Relaxed structures: R-3m TlBiTe2(10-14) on P-4m2 CdZnTe2(100) [zincblende (110)]

2 cells of TlBiTe2(10-14) on 3 of CdZnTe2(100), with [1-210] along [010]; the film is strained by +1.9% and −2.2% in the plane and +0.2% along its normal. The learned potential PET-MAD placed the film on the substrate, for up to three pairs of terminations. DFT then relaxed up to 6 Å on each side of the interface, with the rest of the substrate held and the rest of the film rigid, and the same atoms of each slab alone.

The interface (14 Bi, 15 Cd, 58 Te, 14 Tl and 15 Zn atoms), relaxed in r2SCAN+rVV10:
116
Lattice="4.4305 0 0 0 19.1419 0 0 0 56" pbc="T T F"
Te 4.429 1.645 6.604
Te 4.429 8.025 6.604
Te 4.429 14.406 6.604
Zn 2.212 2.778 7.393
Zn 2.212 9.159 7.393
Zn 2.212 15.539 7.393
Cd 0.002 0.088 8.948
Cd 0.002 6.468 8.948
Cd 0.002 12.849 8.948
Te 2.215 4.718 9.118
Te 2.215 11.098 9.118
Te 2.215 17.479 9.118
Te 0 1.727 11.273
Zn 2.215 3.19 11.273
Te 0 8.108 11.273
Zn 2.215 9.571 11.273
Te 0 14.489 11.273
Zn 2.215 15.952 11.273
Cd 0 0 13.488
Te 2.215 4.653 13.488
Cd 0 6.381 13.488
Te 2.215 11.034 13.488
Cd 0 12.761 13.488
Te 2.215 17.414 13.488
Te 0 1.727 15.703
Zn 2.215 3.19 15.703
Te 0 8.108 15.703
Zn 2.215 9.571 15.703
Te 0 14.489 15.703
Zn 2.215 15.952 15.703
Cd 0 0 17.919
Te 2.215 4.653 17.919
Cd 0 6.381 17.919
Te 2.215 11.034 17.919
Cd 0 12.761 17.919
Te 2.215 17.414 17.919
Te 0 1.727 20.134
Zn 2.215 3.19 20.134
Te 0 8.108 20.134
Zn 2.215 9.571 20.134
Te 0 14.489 20.134
Zn 2.215 15.952 20.134
Te 2.218 4.738 22.296
Te 2.219 17.46 22.258
Cd 0.004 19.131 22.329
Te 2.219 11.02 22.367
Cd 0.004 12.779 22.386
Cd 0.003 6.48 22.456
Zn 2.216 3.083 24.327
Te 0.001 1.681 24.529
Te 0.003 14.645 24.493
Zn 2.219 16.095 24.502
Zn 2.218 9.619 24.619
Te 0.003 8.097 24.825
Te 2.219 4.378 26.599
Te 2.219 11.263 26.706
Cd 0.004 13.002 26.72
Te 2.216 17.562 26.669
Cd 0.004 6.039 26.835
Cd 0 0.123 26.897
Tl 2.217 8.279 28.459
Te 0.001 14.489 29.214
Te 0.002 1.269 29.575
Bi 2.217 3.547 29.671
Te 0.002 5.845 29.779
Tl 2.217 17.044 29.75
Bi 2.216 12.357 29.868
Te 0.001 10.153 30.011
Te 2.216 3.259 32.819
Te 2.216 12.796 32.843
Tl 0 15.315 32.814
Bi 0 1.023 33
Tl 0.001 5.788 33.004
Bi 0.001 10.435 33.025
Te 2.216 8.308 33.105
Te 2.215 17.948 33.129
Te 0 1.077 36.123
Te 0 10.648 36.123
Tl 2.215 3.627 36.23
Bi 2.216 8.412 36.228
Tl 2.215 13.198 36.23
Bi 2.216 17.983 36.228
Te 0.001 6.18 36.33
Te 0.001 15.751 36.33
Te 2.216 8.421 39.389
Te 2.216 17.992 39.389
Tl 0 1.4 39.496
Bi 0 6.186 39.495
Tl 0 10.971 39.496
Bi 0 15.757 39.495
Te 2.217 3.953 39.597
Te 2.217 13.524 39.597
Te 0 6.195 42.656
Te 0 15.766 42.656
Bi 2.216 3.959 42.761
Tl 2.215 8.744 42.763
Bi 2.216 13.53 42.761
Tl 2.215 18.315 42.763
Te 0.001 1.726 42.863
Te 0.001 11.297 42.863
Te 2.215 4.072 45.96
Te 2.215 13.643 45.96
Bi 4.429 1.894 46.109
Tl 0 6.6 46.071
Te 2.214 9.163 46.093
Bi 4.429 11.465 46.109
Tl 0 16.171 46.071
Te 2.214 18.734 46.093
Bi 2.21 9.038 49.045
Bi 2.21 18.609 49.045
Te 4.427 1.794 49.154
Te 4.427 11.365 49.154
Tl 2.212 4.36 49.379
Te 4.427 6.934 49.361
Tl 2.212 13.931 49.379
Te 4.427 16.505 49.361

The strained slab of R-3m TlBiTe2(10-14) alone (14 Bi, 28 Te and 14 Tl atoms), relaxed in r2SCAN+rVV10:
56
Lattice="4.4305 0 0 0 19.1419 0 0 0 33.6" pbc="T T F"
Te 0 5.526 6.931
Te 4.43 15.099 6.93
Tl 2.214 8.081 7.016
Tl 2.214 17.654 7.017
Te 0 1.081 7.14
Te 0 10.652 7.138
Bi 2.214 3.401 7.274
Bi 2.213 12.972 7.274
Bi 0.001 0.976 10.177
Te 2.216 3.27 10.218
Tl 0.001 5.835 10.184
Bi 0 10.546 10.177
Te 2.216 12.842 10.218
Tl 0.001 15.406 10.183
Te 2.216 8.369 10.339
Te 2.216 17.941 10.338
Te 0.002 1.136 13.431
Te 0.002 10.707 13.431
Tl 2.216 3.686 13.538
Bi 2.217 8.471 13.536
Tl 2.216 13.257 13.538
Bi 2.217 18.042 13.536
Te 0.003 6.239 13.638
Te 0.003 15.809 13.638
Te 2.217 8.48 16.697
Te 2.217 18.051 16.697
Tl 0.001 1.459 16.804
Bi 0.002 6.245 16.802
Tl 0.001 11.03 16.804
Bi 0.002 15.816 16.802
Te 2.218 4.012 16.904
Te 2.218 13.583 16.904
Te 0.002 6.254 19.963
Te 0.002 15.825 19.963
Bi 2.217 4.018 20.069
Tl 2.216 8.803 20.07
Bi 2.217 13.589 20.069
Tl 2.216 18.374 20.07
Te 0.003 1.785 20.171
Te 0.003 11.356 20.171
Te 2.216 4.131 23.267
Te 2.216 13.702 23.267
Bi 0 1.953 23.417
Tl 0.002 6.659 23.379
Te 2.216 9.222 23.401
Bi 0 11.524 23.417
Tl 0.002 16.23 23.379
Te 2.216 18.793 23.401
Bi 2.211 9.097 26.352
Bi 2.211 18.668 26.352
Te 4.429 1.853 26.462
Te 4.429 11.424 26.462
Tl 2.214 4.419 26.687
Te 4.429 6.993 26.669
Tl 2.214 13.99 26.687
Te 4.429 16.564 26.669

The interface (14 Bi, 15 Cd, 58 Te, 14 Tl and 15 Zn atoms), relaxed in r2SCAN+rVV10:
116
Lattice="4.4305 0 0 0 19.1419 0 0 0 56" pbc="T T F"
Te 2.211 4.465 6.748
Te 2.211 10.846 6.748
Te 2.211 17.226 6.748
Cd 4.427 5.92 7.467
Cd 4.427 12.3 7.467
Cd 4.427 18.681 7.467
Te 4.428 1.747 9.113
Zn 2.213 3.23 9.054
Te 4.428 8.128 9.113
Zn 2.213 9.61 9.054
Te 4.428 14.508 9.113
Zn 2.213 15.991 9.054
Cd 0 0 11.317
Te 2.215 4.653 11.317
Cd 0 6.381 11.317
Te 2.215 11.034 11.317
Cd 0 12.761 11.317
Te 2.215 17.414 11.317
Te 0 1.727 13.532
Zn 2.215 3.19 13.532
Te 0 8.108 13.532
Zn 2.215 9.571 13.532
Te 0 14.489 13.532
Zn 2.215 15.952 13.532
Cd 0 0 15.747
Te 2.215 4.653 15.747
Cd 0 6.381 15.747
Te 2.215 11.034 15.747
Cd 0 12.761 15.747
Te 2.215 17.414 15.747
Te 0 1.727 17.963
Zn 2.215 3.19 17.963
Te 0 8.108 17.963
Zn 2.215 9.571 17.963
Te 0 14.489 17.963
Zn 2.215 15.952 17.963
Cd 0 0 20.178
Te 2.215 4.653 20.178
Cd 0 6.381 20.178
Te 2.215 11.034 20.178
Cd 0 12.761 20.178
Te 2.215 17.414 20.178
Zn 2.216 9.505 22.339
Te 0.002 1.694 22.438
Zn 2.217 3.195 22.386
Te 0.001 8.098 22.362
Te 4.43 14.527 22.363
Zn 2.214 15.988 22.451
Cd 0.003 12.512 24.283
Te 2.218 4.885 24.419
Te 2.218 10.891 24.57
Cd 0.004 19.055 24.633
Cd 0.003 6.582 24.739
Te 2.218 17.306 24.814
Zn 2.216 3.393 26.533
Te 0.001 1.922 26.643
Te 0 14.081 26.589
Zn 2.215 15.45 26.863
Te 0.002 8.229 27
Zn 2.217 9.688 26.99
Tl 0 17.814 28.26
Te 2.215 4.793 28.821
Te 2.219 11.039 29.345
Bi 0.003 13.227 29.549
Te 2.217 15.597 29.575
Bi 4.429 2.705 29.678
Te 2.215 0.557 29.906
Tl 0 6.951 29.87
Te 4.43 3.384 32.701
Te 4.43 13.005 32.746
Tl 2.214 5.904 32.776
Bi 2.215 1.054 32.918
Bi 2.213 10.78 32.932
Tl 2.215 15.537 32.86
Te 4.429 8.575 33.016
Te 0 18.055 33.007
Te 2.215 1.244 36.006
Te 2.215 10.815 36.006
Tl 4.429 3.794 36.113
Bi 0 8.58 36.111
Tl 4.429 13.365 36.113
Bi 0 18.151 36.111
Te 2.216 6.347 36.214
Te 2.216 15.918 36.214
Te 4.43 8.589 39.273
Te 4.43 18.16 39.273
Tl 2.214 1.567 39.38
Bi 2.215 6.353 39.378
Tl 2.214 11.138 39.38
Bi 2.215 15.924 39.378
Te 0 4.12 39.48
Te 0 13.691 39.48
Te 2.215 6.362 42.539
Te 2.215 15.933 42.539
Bi 0 4.126 42.644
Tl 4.429 8.912 42.646
Bi 0 13.697 42.644
Tl 4.429 18.483 42.646
Te 2.216 1.893 42.746
Te 2.216 11.464 42.746
Te 4.429 4.24 45.843
Te 4.429 13.811 45.843
Bi 2.213 2.061 45.992
Tl 2.215 6.768 45.954
Te 4.429 9.331 45.976
Bi 2.213 11.632 45.992
Tl 2.215 16.338 45.954
Te 4.429 18.901 45.976
Bi 4.424 9.205 48.928
Bi 4.424 18.776 48.928
Te 2.211 1.961 49.037
Te 2.211 11.532 49.037
Te 2.211 7.101 49.244
Te 2.211 16.672 49.244
Tl 4.426 4.527 49.262
Tl 4.426 14.098 49.262
